Relaxed point defects in TeS4Cd5 (I-4)

Each is one defect in a periodic cell, named by the atoms that it adds and removes. Nearby atoms may have rearranged, and its site needn't be the most stable one. Unless it was free, the lattice is the bulk crystal's, which may come from another functional.

One S vacancy (Cd25S19Te5, charge +2), relaxed in r2SCAN:
49
Lattice="0 9.4907 0 -9.4907 0 0 -4.7453 4.7453 15.0341" pbc="T T T"
S -1.835 5.681 0.01
Cd -2.783 3.715 1.281
Cd -6.789 5.764 1.275
Cd -4.725 9.426 1.425
Cd -8.46 2.038 1.574
Cd -1.04 7.539 1.567
S -0.97 2.867 2.938
S -8.543 6.629 2.944
S -6.616 10.357 2.918
Te -4.759 4.833 3
S -2.899 8.547 3.008
Cd -9.956 4.977 4.107
Cd -5.295 2.472 4.222
Cd -7.465 8.445 4.347
Cd -1.964 10.482 4.342
Cd -3.687 6.8 4.687
S -11.307 5.714 6.046
S -5.661 7.718 5.983
Te -9.415 9.544 5.996
S -3.733 11.31 6.014
Cd -2.702 3.723 7.329
Cd -4.707 9.518 7.532
Cd -10.508 7.556 7.654
Cd -6.543 6.239 7.754
Cd -8.657 11.042 8.155
Te -4.732 4.654 9.016
S -2.907 8.534 9.027
S -10.489 2.915 9.055
S -8.602 6.615 9.053
S -6.511 10.364 9.127
Cd -11.592 10.506 10.427
Cd -7.478 8.425 10.525
Cd -9.484 4.732 10.571
Cd -3.693 6.721 10.67
Cd -5.808 12.221 10.764
S -11.331 5.67 12.028
S -5.644 7.602 12.035
Te -9.531 9.504 12.024
S -7.666 3.809 12.059
S -3.835 11.338 12.056
Cd -6.767 5.775 13.398
Cd -12.206 13.201 13.378
Cd -4.761 9.475 13.527
Cd -10.528 7.458 13.653
Cd -8.446 11.478 13.674
Te -14.22 4.766 15
S -8.576 6.573 15.014
S -12.39 8.548 15.006
S -10.425 12.356 14.995

One Te vacancy (Cd25S20Te4, charge -2), relaxed in r2SCAN:
49
Lattice="0 9.4907 0 -9.4907 0 0 -4.7453 4.7453 15.0341" pbc="T T T"
S -3.801 1.833 0.018
S -5.69 7.66 0.017
Cd -8.339 1.465 1.004
Cd -1.165 8.023 1.027
Cd -2.649 3.698 1.343
Cd -6.844 5.799 1.343
Cd -4.751 9.495 1.567
S -10.239 2.747 2.778
S -8.738 6.747 2.783
Te -4.747 4.75 2.978
S -2.851 8.571 3.023
S -6.657 10.42 3.011
Cd -9.483 4.743 4.234
Cd -7.522 8.399 4.289
Cd -1.96 10.586 4.287
Cd -5.816 2.726 4.612
Cd -3.668 6.762 4.619
S -7.715 3.823 5.964
S -11.256 5.668 5.966
S -5.693 7.635 5.972
Te -9.489 9.488 6.025
S -3.795 11.345 5.971
Cd -2.707 3.732 7.345
Cd -6.783 5.761 7.35
Cd -4.746 9.491 7.494
Cd -10.54 7.484 7.691
Cd -8.442 11.497 7.686
S -10.431 2.905 9.028
Te -4.744 4.745 9.003
S -8.546 6.595 9.032
S -2.922 8.598 9.08
S -6.569 10.382 9.08
Cd -7.365 8.351 10.531
Cd -11.612 10.633 10.519
Cd -9.479 4.747 10.589
Cd -3.758 6.779 10.738
Cd -5.727 12.198 10.735
S -7.613 3.805 12.048
S -11.357 5.674 12.04
Te -9.493 9.489 11.979
S -5.694 7.431 12.236
S -13.281 11.545 12.232
Cd -4.742 9.489 13.459
Cd -10.498 7.48 13.672
Cd -8.483 11.493 13.677
Cd -6.538 5.138 14.085
Cd -12.438 13.841 14.068
S -12.404 8.55 15.014
S -6.573 10.428 15.011

One Te vacancy (Cd25S20Te4, charge -1, atomic moments summing to 0.5 μB), loosely relaxed in r2SCAN:
49
Lattice="0 9.4907 0 -9.4907 0 0 -4.7453 4.7453 15.0341" pbc="T T T"
S -3.67 1.787 0
S -5.82 7.697 -0.001
Cd -8.528 1.538 1.115
Cd -0.995 7.947 1.15
Cd -2.659 3.746 1.319
Cd -6.835 5.743 1.326
Cd -4.75 9.491 1.512
S -10.274 2.767 2.786
S -8.707 6.724 2.794
S -2.827 8.583 2.943
S -6.695 10.405 2.913
Te -4.745 4.748 2.962
Cd -9.488 4.744 4.293
Cd -7.502 8.416 4.3
Cd -1.988 10.574 4.302
Cd -5.845 2.709 4.561
Cd -3.65 6.78 4.58
S -7.7 3.817 5.962
S -11.276 5.67 5.968
S -5.672 7.638 5.957
Te -9.493 9.491 6.015
S -3.829 11.349 5.951
Cd -2.718 3.722 7.353
Cd -6.771 5.766 7.35
Cd -4.747 9.494 7.5
Cd -10.533 7.482 7.695
Cd -8.447 11.498 7.691
Te -4.746 4.746 9.019
S -10.419 2.923 9.055
S -8.55 6.576 9.052
S -2.914 8.605 9.089
S -6.576 10.38 9.094
Cd -7.396 8.357 10.523
Cd -11.574 10.626 10.516
Cd -9.47 4.748 10.648
Cd -3.725 6.777 10.731
Cd -5.761 12.205 10.734
Te -9.489 9.489 12.032
S -7.564 3.855 12.143
S -11.389 5.638 12.115
S -5.677 7.443 12.237
S -13.296 11.531 12.233
Cd -4.743 9.487 13.501
Cd -10.43 7.421 13.693
Cd -8.549 11.554 13.696
Cd -6.317 5.344 13.945
Cd -12.63 13.637 13.901
S -12.393 8.464 15.002
S -6.584 10.51 15.001

One Cd vacancy (Cd24S20Te5, charge -1, atomic moments summing to 0.6 μB), relaxed in r2SCAN:
49
Lattice="0 9.4907 0 -9.4907 0 0 -4.7453 4.7453 15.0341" pbc="T T T"
S -3.822 1.868 0.016
S -1.801 5.771 0.022
S -5.699 7.605 0.03
S -7.775 3.651 0.058
Te -9.378 0.244 0.202
Cd -6.836 5.632 1.291
Cd -2.662 3.734 1.403
Cd -4.795 9.508 1.558
Cd -0.979 7.549 1.696
S -10.351 2.755 2.842
S -6.72 10.386 2.887
Te -4.768 4.729 2.984
S -8.541 6.544 3.003
S -2.908 8.544 3.025
Cd -7.423 8.465 4.301
Cd -2.018 10.586 4.305
Cd -9.518 4.58 4.36
Cd -5.85 2.611 4.502
Cd -3.706 6.722 4.639
S -7.655 3.765 5.969
S -11.295 5.639 5.978
S -5.673 7.627 6.013
Te -9.5 9.465 5.974
S -3.845 11.337 5.971
Cd -2.731 3.697 7.341
Cd -6.785 5.733 7.316
Cd -4.738 9.493 7.501
Cd -10.532 7.469 7.628
Cd -8.469 11.476 7.622
S -10.414 2.912 9.022
Te -4.745 4.757 9.003
S -8.552 6.579 8.998
S -2.888 8.583 9.045
S -6.584 10.44 9.037
Cd -7.484 8.455 10.375
Cd -11.504 10.562 10.436
Cd -9.459 4.751 10.556
Cd -3.71 6.769 10.676
Cd -5.777 12.244 10.679
S -11.312 5.714 12.041
S -5.675 7.686 12.021
S -7.595 3.866 12.105
Te -9.481 9.489 12.054
S -13.295 11.433 12.084
Cd -6.705 5.85 13.49
Cd -12.201 13.303 13.487
Cd -4.671 9.508 13.574
Cd -8.46 11.524 13.706
Cd -10.592 7.52 13.772

One interstitial S atom (Cd25S21Te5, charge -2), loosely relaxed in r2SCAN:
51
Lattice="0 9.4907 0 -9.4907 0 0 -4.7453 4.7453 15.0341" pbc="T T T"
S -1.804 5.657 0.002
Cd -6.76 5.802 1.339
Cd -2.683 3.707 1.399
Cd -4.718 9.538 1.412
Cd -1.027 7.495 1.6
Cd -8.459 2.011 1.653
S -2.908 8.57 2.786
S -6.547 0.96 2.932
S -8.588 6.543 2.934
S -0.959 2.776 2.991
Te -4.727 4.803 2.95
Cd -7.478 8.44 4.256
Cd -9.459 4.616 4.453
Cd -2.12 10.417 4.543
Cd -5.828 2.805 4.586
Cd -3.703 6.709 4.716
S -3.934 2.136 6.024
S -7.629 3.813 6.033
S -11.151 5.479 6.029
S -5.952 7.505 5.971
Te -9.193 9.692 5.982
S -2.872 8.537 6.112
Cd -6.922 5.784 7.418
Cd -4.742 9.447 7.438
Cd -2.685 3.746 7.456
Cd -10.567 7.608 7.575
Cd -8.332 11.566 7.753
Te -4.764 4.846 9.049
S -10.373 2.886 9.097
S -8.659 6.656 9.065
S -6.473 10.428 9.082
S -12.38 8.581 9.354
Cd -7.452 8.472 10.354
Cd -9.481 4.771 10.539
Cd -11.463 10.553 10.495
Cd -5.712 12.281 10.656
Cd -3.698 6.756 10.796
S -7.626 3.813 12.041
S -11.286 5.675 12.101
S -5.723 7.65 12.063
Te -9.401 9.533 12.077
S -13.301 11.376 12.081
Cd -6.775 5.781 13.397
Cd -12.201 13.216 13.405
Cd -4.735 9.488 13.512
Cd -10.517 7.537 13.66
Cd -8.397 11.533 13.722
Te -14.213 4.771 14.999
S -8.545 6.664 14.985
S -12.394 8.56 15.033
S -10.418 12.393 14.996

One interstitial S atom (Cd25S21Te5, charge -1, atomic moments summing to 0.6 μB), relaxed in r2SCAN:
51
Lattice="0 9.4907 0 -9.4907 0 0 -4.7453 4.7453 15.0341" pbc="T T T"
S -7.658 3.813 0.004
S -1.828 5.683 0.015
Cd -2.758 3.746 1.383
Cd -6.765 5.781 1.352
Cd -4.794 9.529 1.397
Cd -8.479 2.002 1.634
Cd -1.023 7.505 1.616
S -2.943 8.601 2.784
S -6.58 0.975 2.959
S -0.957 2.875 2.961
Te -4.724 4.866 3.007
S -8.581 6.562 2.977
Cd -7.394 8.412 4.267
Cd -2.168 10.568 4.334
Cd -9.483 4.676 4.501
Cd -5.886 2.861 4.571
Cd -3.56 6.829 4.707
Te -9.223 9.656 5.944
S -3.983 2.066 5.954
S -5.717 7.639 5.989
S -7.654 3.859 6.068
S -11.258 5.432 6.073
S -2.445 8.677 6.101
Cd -6.757 5.831 7.372
Cd -2.75 3.631 7.463
Cd -4.562 9.482 7.46
Cd -10.607 7.356 7.768
Cd -8.371 11.565 7.763
S -8.561 6.605 9.04
S -6.474 10.417 9.02
Te -4.759 4.787 9.073
S -10.409 12.344 9.091
S -12.427 8.509 9.336
Cd -7.45 8.496 10.34
Cd -9.486 4.744 10.531
Cd -11.497 10.51 10.491
Cd -5.775 12.23 10.663
Cd -3.763 6.711 10.843
S -7.651 3.805 12.047
S -11.296 5.666 12.081
S -5.758 7.655 12.08
Te -9.423 9.511 12.057
S -3.838 11.35 12.061
Cd -6.809 5.777 13.41
Cd -12.226 13.2 13.378
Cd -4.758 9.488 13.538
Cd -10.535 7.523 13.657
Cd -8.433 11.522 13.715
Te -4.741 4.764 14.993
S -8.576 6.658 15.007
S -10.456 12.379 14.992

One interstitial Te atom (Cd25S20Te6, charge -2), loosely relaxed in r2SCAN:
51
Lattice="0 9.4907 0 -9.4907 0 0 -4.7453 4.7453 15.0341" pbc="T T T"
S -7.716 3.741 0.04
Cd -4.552 9.304 1.239
Cd -2.87 3.798 1.348
Cd -6.786 5.711 1.363
Cd -0.993 7.459 1.657
Cd -8.489 1.923 1.752
S -6.361 10.287 2.558
S -1.053 2.99 2.896
S -8.562 6.545 3.011
S -2.866 8.511 2.976
Te -4.853 4.746 3.057
Cd -7.238 8.401 4.161
Cd -2.278 10.663 4.287
Cd -6.323 2.724 4.53
Cd -9.535 4.706 4.568
Cd -3.678 6.76 4.702
Te -8.526 10.561 5.162
S -4.222 2.163 5.756
S -5.608 7.746 6.005
S -11.396 5.581 6.083
S -7.697 4.261 6.233
Te -11.227 9.588 6.808
Cd -2.81 3.543 7.325
Cd -4.509 9.6 7.43
Cd -6.657 6.061 7.544
Cd -8.399 11.665 7.7
Cd -10.754 7.193 7.976
S -6.55 10.388 8.963
S -10.456 2.911 9.081
Te -4.727 4.705 9.092
S -8.589 6.617 9.15
S -3.169 8.249 9.489
Cd -11.55 10.376 10.267
Cd -7.466 8.521 10.393
Cd -9.505 4.705 10.571
Cd -5.78 12.141 10.627
Cd -3.805 6.482 11.062
Te -9.55 9.419 12.016
S -3.825 11.255 12.001
S -7.635 13.222 12.02
S -5.812 7.614 12.123
S -11.27 5.537 12.222
Cd -6.812 5.696 13.387
Cd -12.261 13.047 13.434
Cd -4.758 9.444 13.537
Cd -8.43 11.392 13.593
Cd -10.564 7.449 13.75
S -10.41 12.202 14.932
S -8.52 6.612 14.982
S -6.583 10.437 15.029
Te -4.769 14.207 15.013

S in place of one Cd atom (Cd24S21Te5, charge +2), loosely relaxed in r2SCAN:
50
Lattice="0 9.4907 0 -9.4907 0 0 -4.7453 4.7453 15.0341" pbc="T T T"
Te -9.46 0.214 0.033
S -5.724 7.611 0.034
Cd -2.832 3.839 1.086
S -8.632 2.308 1.417
Cd -6.672 5.735 1.449
Cd -4.763 9.471 1.546
Cd -0.952 7.546 1.741
S -10.176 3.014 2.489
Te -4.675 4.61 3.005
S -8.484 6.593 2.985
S -2.902 8.481 3
S -6.556 10.307 3.037
Cd -7.34 8.409 4.413
Cd -5.786 2.579 4.624
Cd -3.711 6.667 4.65
Cd -9.29 4.913 4.656
Cd -2.161 10.144 4.685
S -7.575 3.754 6.029
S -11.288 5.639 5.988
Te -9.386 9.471 6.022
S -5.603 7.581 6.062
S -3.815 11.347 6.077
Cd -2.657 3.707 7.411
Cd -6.721 5.734 7.417
Cd -4.764 9.474 7.572
Cd -10.518 7.477 7.653
Cd -8.445 11.51 7.707
Te -4.698 4.718 9.031
S -8.556 6.574 8.996
S -2.876 8.566 9.033
S -10.399 2.879 9.058
S -6.601 10.414 9.073
Cd -7.571 8.463 10.368
Cd -11.515 10.523 10.402
Cd -9.476 4.755 10.511
Cd -3.733 6.78 10.623
Cd -5.767 12.228 10.659
S -7.629 3.828 12.037
S -11.363 5.675 12
S -5.716 7.665 11.974
Te -9.548 9.482 12.119
S -13.291 11.391 12.072
Cd -6.833 5.846 13.311
Cd -4.959 9.59 13.386
Cd -12.146 13.227 13.389
Cd -10.531 7.381 13.637
Cd -8.521 11.578 13.646
S -8.582 6.555 15.019
S -12.619 8.47 15.022
S -6.575 10.631 15.02

S in place of one Cd atom (Cd24S21Te5, charge +1, atomic moments summing to 0.6 μB), relaxed in r2SCAN:
50
Lattice="0 9.4907 0 -9.4907 0 0 -4.7453 4.7453 15.0341" pbc="T T T"
S -7.807 3.944 0.008
Te -9.442 0.121 0.069
Cd -2.83 3.795 1.122
Cd -6.647 5.86 1.442
S -8.509 2.641 1.549
Cd -4.745 9.473 1.554
Cd -0.934 7.507 1.665
S -10.174 3.216 2.567
Te -4.705 4.614 3.005
S -8.477 6.623 3.011
S -2.892 8.429 2.991
S -6.554 10.29 3.025
Cd -7.333 8.413 4.41
Cd -9.337 4.808 4.541
Cd -5.813 2.568 4.601
Cd -3.707 6.633 4.655
Cd -2.198 10.089 4.687
S -7.593 3.755 6.018
S -11.268 5.624 5.985
Te -9.395 9.472 6.028
S -5.603 7.568 6.068
S -3.834 11.332 6.074
Cd -2.676 3.705 7.393
Cd -6.741 5.722 7.403
Cd -10.508 7.453 7.644
Cd -4.779 9.46 7.579
Cd -8.454 11.52 7.699
S -10.413 2.885 9.048
Te -4.709 4.719 9.02
S -8.557 6.562 9.004
S -2.882 8.535 9.017
S -6.622 10.394 9.07
Cd -7.552 8.432 10.398
Cd -11.509 10.5 10.37
Cd -9.509 4.761 10.532
Cd -3.733 6.766 10.646
Cd -5.778 12.22 10.645
S -7.639 3.826 12.001
S -11.377 5.676 12.033
S -5.718 7.62 11.999
S -3.803 11.356 12.012
Te -9.557 9.464 12.094
Cd -6.736 5.74 13.393
Cd -4.937 9.569 13.382
Cd -12.254 13.215 13.406
Cd -8.504 11.567 13.616
Cd -10.546 7.394 13.683
S -8.571 6.539 15.009
S -6.608 10.566 14.992
S -10.432 12.414 15.011

Te in place of one Cd atom (Cd24S20Te6, charge +2), loosely relaxed in r2SCAN:
50
Lattice="0 9.4907 0 -9.4907 0 0 -4.7453 4.7453 15.0341" pbc="T T T"
S -1.803 5.768 0.01
Te -9.403 0.155 0.134
Cd -2.823 3.803 1.254
Cd -6.73 5.752 1.343
Cd -4.681 9.429 1.444
Te -8.372 2.175 1.759
Cd -1.039 7.45 1.771
S -1.055 2.886 2.965
Te -4.771 4.697 3.011
S -8.539 6.507 2.973
S -2.923 8.522 3.025
S -6.534 10.262 3.052
Cd -2.063 10.431 4.444
Cd -7.508 8.304 4.453
Cd -9.491 4.745 4.565
Cd -5.773 2.696 4.7
Cd -3.734 6.717 4.679
S -7.655 3.774 6.003
S -11.336 5.673 6.012
S -5.665 7.625 6.033
Te -9.474 9.489 6.011
S -3.81 11.332 6.025
Cd -2.709 3.711 7.392
Cd -6.77 5.752 7.373
Cd -4.75 9.487 7.54
Cd -10.534 7.48 7.667
Cd -8.453 11.498 7.689
S -10.412 2.903 9.027
Te -4.743 4.747 8.997
S -8.558 6.583 8.995
S -2.894 8.579 9.031
S -6.58 10.439 9.038
Cd -7.491 8.46 10.327
Cd -11.52 10.546 10.376
Cd -9.444 4.738 10.507
Cd -3.709 6.763 10.609
Cd -5.778 12.252 10.64
S -11.328 5.687 11.987
S -5.673 7.663 11.979
Te -9.476 9.523 12.011
S -3.811 11.412 12.047
S -7.598 3.843 12.08
Cd -6.79 5.873 13.329
Cd -12.102 13.218 13.33
Cd -4.846 9.559 13.412
Cd -10.43 7.441 13.553
Cd -8.446 11.514 13.646
S -12.409 8.548 14.884
S -8.547 6.583 15.026
S -10.43 12.361 15.018

Cd in place of one S atom (Cd26S19Te5, charge +4), relaxed in r2SCAN:
50
Lattice="0 9.4907 0 -9.4907 0 0 -4.7453 4.7453 15.0341" pbc="T T T"
S -3.826 1.861 -0.001
S -1.794 5.724 0.021
Cd -8.503 2.116 1.241
Cd -2.904 3.837 1.166
Cd -6.736 5.799 1.268
Cd -4.61 9.412 1.362
Cd -1.051 7.566 1.593
S -8.53 6.635 2.906
S -6.66 0.932 2.953
S -10.392 2.893 3.045
Te -4.732 4.876 3.03
S -2.916 8.543 3.038
Cd -5.18 2.511 4.213
Cd -9.969 5.109 4.161
Cd -8.551 1.815 4.357
Cd -7.388 8.284 4.364
Cd -2.085 10.406 4.451
Cd -3.684 6.816 4.76
S -5.637 7.739 6.034
S -11.303 5.767 6.107
Te -9.433 9.401 6.124
S -3.739 11.347 6.076
Cd -2.708 3.766 7.374
Cd -4.721 9.552 7.579
Cd -6.537 6.225 7.774
Cd -10.633 7.359 7.978
Cd -8.659 11.044 8.306
Te -4.726 4.678 9.033
S -10.498 2.942 9.061
S -8.56 6.615 9.112
S -2.956 8.585 9.103
S -6.493 10.382 9.166
Cd -11.583 10.555 10.47
Cd -9.476 4.718 10.603
Cd -7.456 8.453 10.564
Cd -3.734 6.726 10.72
Cd -5.811 12.264 10.784
S -11.325 5.693 12.019
Te -9.503 9.557 12.029
S -7.665 3.828 12.087
S -5.646 7.635 12.083
S -3.831 11.399 12.058
Cd -6.779 5.801 13.381
Cd -12.174 13.231 13.358
Cd -4.746 9.538 13.487
Cd -10.483 7.477 13.58
Cd -8.432 11.504 13.686
S -12.314 8.657 14.918
Te -4.755 4.728 14.969
S -10.417 12.404 15.01

Cd in place of one S atom (Cd26S19Te5, charge -2), relaxed in r2SCAN:
50
Lattice="0 9.4907 0 -9.4907 0 0 -4.7453 4.7453 15.0341" pbc="T T T"
Te -9.466 0.087 0.045
S -3.76 1.914 0.003
Cd -6.676 5.733 1.344
Cd -4.638 9.441 1.381
Cd -2.602 3.731 1.493
Cd -1.008 7.475 1.587
Cd -8.436 2.133 1.724
S -6.481 0.904 2.822
S -8.514 6.619 2.888
Te -4.712 4.68 3.026
S -2.828 8.597 2.972
S -10.244 3.105 3.196
Cd -7.395 8.499 4.206
Cd -1.728 10.52 4.296
Cd -3.745 6.803 4.576
Cd -5.512 2.415 4.688
Cd -9.253 5.192 4.94
S -5.641 7.794 5.936
Te -9.406 9.281 6.023
S -3.467 11.175 6.035
S -2.015 5.713 6.066
Cd -7.358 3.537 6.153
Cd -7.38 6.17 6.934
Cd -2.861 3.723 7.411
Cd -4.758 9.561 7.526
Cd -10.688 7.456 7.732
Cd -8.587 11.367 7.79
Te -5.093 4.839 8.729
S -10.596 2.872 9.09
S -8.685 6.65 9.116
S -3.003 8.545 9.113
S -6.59 10.338 9.124
Cd -9.533 4.685 10.513
Cd -3.837 6.591 10.545
Cd -7.452 8.401 10.466
Cd -11.623 10.521 10.463
Cd -5.8 12.318 10.538
S -7.66 3.805 12.028
S -11.403 5.676 11.989
Te -9.527 9.478 12.027
S -3.92 11.422 12.039
S -5.648 7.579 12.054
Cd -6.77 5.748 13.41
Cd -12.241 13.227 13.409
Cd -4.74 9.491 13.496
Cd -8.42 11.46 13.642
Cd -10.523 7.43 13.657
S -12.377 8.561 14.995
S -6.566 10.406 15.023
S -10.403 12.353 14.96

Cd in place of one S atom (Cd26S19Te5, charge +1, atomic moments summing to 0.4 μB), relaxed in r2SCAN:
50
Lattice="0 9.4907 0 -9.4907 0 0 -4.7453 4.7453 15.0341" pbc="T T T"
Cd -2.767 3.725 1.345
Cd -6.795 5.787 1.287
Cd -4.753 9.465 1.452
Cd -8.518 2.079 1.624
Cd -1.1 7.542 1.553
S -8.568 6.72 2.858
S -6.636 10.413 2.939
S -0.959 2.972 3.014
Te -4.792 4.807 3.016
S -2.916 8.589 3.007
Cd -7.512 8.475 4.339
Cd -1.92 10.515 4.341
Cd -5.398 2.506 4.379
Cd -9.529 4.959 4.367
Cd -3.687 6.803 4.658
S -11.343 5.707 6.01
S -5.658 7.761 5.953
Te -9.462 9.489 6.042
S -3.705 11.302 6.036
Cd -7.635 3.789 6.064
Cd -2.687 3.739 7.363
Cd -6.663 6.167 7.564
Cd -4.714 9.524 7.558
Cd -10.551 7.488 7.662
Cd -8.38 11.319 7.885
S -10.437 2.852 9.008
Te -4.791 4.687 8.968
S -8.615 6.574 9.05
S -2.915 8.519 9.045
S -6.503 10.289 9.185
Cd -11.55 10.501 10.397
Cd -9.516 4.672 10.54
Cd -7.508 8.375 10.51
Cd -3.734 6.704 10.653
Cd -5.802 12.208 10.721
S -7.663 3.803 12.044
S -11.346 5.659 12.011
S -5.661 7.593 12.048
Te -9.535 9.479 12.042
S -3.821 11.34 12.036
Cd -6.785 5.765 13.406
Cd -12.226 13.202 13.386
Cd -4.762 9.481 13.516
Cd -10.552 7.443 13.661
Cd -8.457 11.478 13.658
Te -4.738 4.789 15.012
S -8.58 6.597 15.03
S -12.403 8.556 15.016
S -6.602 10.418 15.03
S -10.419 12.38 14.996

Cd in place of one S atom (Cd26S19Te5, charge +3, atomic moments summing to 0.5 μB), relaxed in r2SCAN:
50
Lattice="0 9.4907 0 -9.4907 0 0 -4.7453 4.7453 15.0341" pbc="T T T"
S -3.824 1.846 0.007
S -1.825 5.683 0.024
Cd -2.798 3.748 1.271
Cd -6.753 5.771 1.273
Cd -8.493 2.022 1.387
Cd -4.719 9.455 1.429
Cd -1.062 7.521 1.6
S -8.536 6.623 2.921
S -10.396 2.86 3.008
Te -4.728 4.841 3.007
S -2.933 8.535 3.008
S -6.682 10.419 2.972
Cd -9.789 4.992 4.262
Cd -7.426 8.362 4.335
Cd -2.065 10.451 4.343
Cd -5.374 2.598 4.372
Cd -8.328 2.335 4.734
Cd -3.677 6.788 4.705
S -5.646 7.722 5.994
Te -9.456 9.466 6.014
S -3.729 11.329 6.039
S -11.295 5.741 6.071
Cd -2.711 3.749 7.356
Cd -4.712 9.531 7.543
Cd -6.547 6.213 7.734
Cd -10.575 7.446 7.825
Cd -8.638 11.078 8.181
S -10.483 2.93 9.044
Te -4.735 4.678 9.02
S -8.572 6.624 9.078
S -2.929 8.566 9.06
S -6.507 10.376 9.128
Cd -11.573 10.535 10.443
Cd -7.473 8.455 10.544
Cd -9.485 4.733 10.58
Cd -3.714 6.729 10.694
Cd -5.812 12.243 10.767
S -11.327 5.686 12.026
Te -9.518 9.541 12.041
S -3.834 11.361 12.046
S -7.673 3.816 12.066
S -5.651 7.62 12.056
Cd -6.784 5.788 13.385
Cd -12.193 13.212 13.362
Cd -4.755 9.507 13.511
Cd -10.503 7.472 13.629
Cd -8.442 11.505 13.701
S -12.366 8.585 14.975
S -10.431 12.396 15.018
Te -4.769 14.197 14.975

Cd in place of one S atom (Cd26S19Te5, charge -1, atomic moments summing to 0.5 μB), relaxed in r2SCAN:
50
Lattice="0 9.4907 0 -9.4907 0 0 -4.7453 4.7453 15.0341" pbc="T T T"
Te -9.469 0.09 0.042
S -3.768 1.917 0.001
Cd -6.679 5.734 1.341
Cd -4.639 9.452 1.388
Cd -2.61 3.727 1.491
Cd -1.014 7.485 1.576
Cd -8.455 2.144 1.715
S -6.504 0.908 2.82
S -8.515 6.637 2.876
Te -4.723 4.68 3.038
S -2.835 8.591 2.979
S -10.256 3.114 3.197
Cd -7.399 8.501 4.21
Cd -1.751 10.532 4.288
Cd -3.742 6.799 4.586
Cd -5.503 2.387 4.651
Cd -9.24 5.217 4.913
S -5.648 7.794 5.937
Te -9.428 9.288 6.011
S -3.494 11.189 6.038
S -1.994 5.716 6.067
Cd -7.355 3.528 6.155
Cd -7.378 6.173 6.945
Cd -2.855 3.734 7.415
Cd -4.756 9.55 7.53
Cd -10.693 7.463 7.739
Cd -8.55 11.274 7.81
Te -5.101 4.827 8.728
S -10.543 2.87 9.051
S -8.689 6.65 9.112
S -3.003 8.554 9.118
S -6.567 10.333 9.148
Cd -11.598 10.53 10.448
Cd -9.527 4.69 10.519
Cd -3.837 6.591 10.545
Cd -7.467 8.397 10.477
Cd -5.791 12.325 10.563
S -7.66 3.808 12.036
S -11.403 5.664 11.988
S -5.652 7.582 12.049
Te -9.531 9.484 12.03
S -3.898 11.413 12.033
Cd -6.769 5.754 13.412
Cd -12.241 13.223 13.419
Cd -4.74 9.489 13.492
Cd -10.528 7.431 13.648
Cd -8.424 11.461 13.647
S -12.378 8.564 14.993
S -6.57 10.401 15.027
S -10.399 12.359 14.976

Cd in place of one Te atom (Cd26S20Te4, charge +4), relaxed in r2SCAN:
50
Lattice="0 9.4907 0 -9.4907 0 0 -4.7453 4.7453 15.0341" pbc="T T T"
Cd -2.824 4.006 1.189
Cd -6.754 5.741 1.272
Cd -4.993 9.447 1.363
Cd -2.019 1.012 1.666
Cd -8.203 2.406 1.975
Cd -1.19 7.062 1.994
S -0.987 2.882 2.927
S -2.942 8.584 2.943
Te -4.761 4.762 2.974
S -8.5 6.539 2.967
S -6.572 10.402 3.029
Cd -7.443 8.404 4.374
Cd -5.704 2.722 4.682
Cd -9.358 4.843 4.674
Cd -1.973 10.47 4.749
Cd -3.769 6.585 4.834
S -7.578 3.763 6.009
S -11.291 5.644 6.022
S -5.667 7.649 5.997
Te -9.361 9.416 6.058
S -3.83 11.354 6.081
Cd -2.682 3.7 7.443
Cd -6.723 5.763 7.371
Cd -4.73 9.458 7.55
Cd -10.491 7.438 7.695
Cd -8.411 11.504 7.687
S -10.388 2.847 9.018
Te -4.725 4.738 8.996
S -8.502 6.573 8.997
S -2.866 8.523 8.99
S -6.558 10.417 9.007
Cd -7.424 8.456 10.296
Cd -11.451 10.442 10.328
Cd -9.448 4.719 10.419
Cd -3.664 6.727 10.576
Cd -5.737 12.206 10.582
S -11.28 5.683 11.995
S -5.584 7.685 11.971
Te -9.408 9.467 12.017
S -3.806 11.273 11.956
S -7.622 13.251 11.984
Cd -7.001 5.934 12.877
Cd -11.933 13.021 12.967
Cd -10.575 7.521 13.54
Cd -4.7 9.49 13.501
Cd -8.482 11.531 13.623
S -6.503 10.601 14.941
S -10.52 12.364 14.931
S -8.383 6.553 14.967
S -12.388 8.479 15.009

Cd in place of one Te atom (Cd26S20Te4, charge -2), loosely relaxed in r2SCAN:
50
Lattice="0 9.4907 0 -9.4907 0 0 -4.7453 4.7453 15.0341" pbc="T T T"
S -7.701 3.728 0.094
S -1.834 5.775 0.093
Cd -0.116 9.507 0.074
Cd -2.667 3.66 1.266
Cd -6.817 5.792 1.301
Cd -4.728 9.504 1.44
Cd -8.304 1.651 1.702
Cd -1.062 7.717 1.782
Te -4.727 4.736 2.932
S -10.375 2.871 2.957
S -8.562 6.571 3.036
S -3.049 8.567 3.156
S -6.387 10.401 3.206
Cd -2.047 10.578 4.324
Cd -7.445 8.417 4.367
Cd -9.513 4.706 4.48
Cd -5.746 2.832 4.718
Cd -3.773 6.7 4.689
S -11.337 5.685 6.036
Te -9.501 9.503 5.966
S -7.674 3.822 6.062
S -5.705 7.614 6.079
S -3.786 11.378 6.052
Cd -2.768 3.76 7.411
Cd -6.792 5.772 7.439
Cd -4.76 9.512 7.499
Cd -10.552 7.527 7.636
Cd -8.487 11.486 7.662
S -10.478 2.868 8.993
S -8.586 6.666 9.004
S -2.91 8.615 9.017
S -6.604 10.429 9.011
Te -4.768 4.766 9.094
Cd -9.567 4.78 10.418
Cd -7.529 8.515 10.438
Cd -11.535 10.547 10.472
Cd -3.763 6.873 10.691
Cd -5.79 12.173 10.715
S -11.293 5.838 11.92
S -7.824 13.156 11.86
S -5.734 7.695 12.037
Te -9.532 9.509 12.112
S -3.82 11.379 12.103
Cd -6.541 5.435 13.175
Cd -12.42 13.548 13.332
Cd -4.77 9.498 13.62
Cd -10.52 7.45 13.797
Cd -8.495 11.559 13.782
S -8.439 6.507 14.924
S -10.577 12.476 14.969
